Relaxed crystal structures

W3Fe3N (Fd-3m), relaxed in r2SCAN:
{"group": "Fd-3m", "origin": 2, "cell": {"a": 11.128}, "sites": [["W", "48f", 0.4282, 0.125, 0.125], ["Fe", "16c", 0, 0, 0], ["Fe", "32e", 0.2069, 0.2069, 0.2069], ["N", "16d", 0.5, 0.5, 0.5]]}

Mo3Mn3C (Fd-3m), relaxed in r2SCAN:
{"group": "Fd-3m", "origin": 2, "cell": {"a": 11.318}, "sites": [["Mo", "48f", 0.4372, 0.125, 0.125], ["Mn", "16c", 0, 0, 0], ["Mn", "32e", 0.2089, 0.2089, 0.2089], ["C", "16d", 0.5, 0.5, 0.5]]}

TiZn (Fd-3m), relaxed in r2SCAN:
{"group": "Fd-3m", "origin": 2, "cell": {"a": 11.451}, "sites": [["Ti", "48f", 0.438, 0.125, 0.125], ["Zn", "16c", 0, 0, 0], ["Zn", "32e", 0.2095, 0.2095, 0.2095]]}

Mo3Fe3C (Fd-3m), relaxed in r2SCAN:
{"group": "Fd-3m", "origin": 2, "cell": {"a": 11.187}, "sites": [["Mo", "48f", 0.4328, 0.125, 0.125], ["Fe", "16c", 0, 0, 0], ["Fe", "32e", 0.207, 0.207, 0.207], ["C", "16d", 0.5, 0.5, 0.5]]}

NbZn (Fd-3m), relaxed in r2SCAN:
{"group": "Fd-3m", "origin": 2, "cell": {"a": 11.483}, "sites": [["Nb", "48f", 0.4401, 0.125, 0.125], ["Zn", "16c", 0, 0, 0], ["Zn", "32e", 0.2076, 0.2076, 0.2076]]}
